Relaxed crystal structures

Sm3Cu3Sb4 (I-43d), relaxed in HSE06:
{"group": "I-43d", "cell": {"a": 9.661}, "sites": [["Sm", "12a", 0.375, 0, 0.25], ["Cu", "12b", 0.875, 0, 0.25], ["Sb", "16c", 0.079, 0.079, 0.079]]}
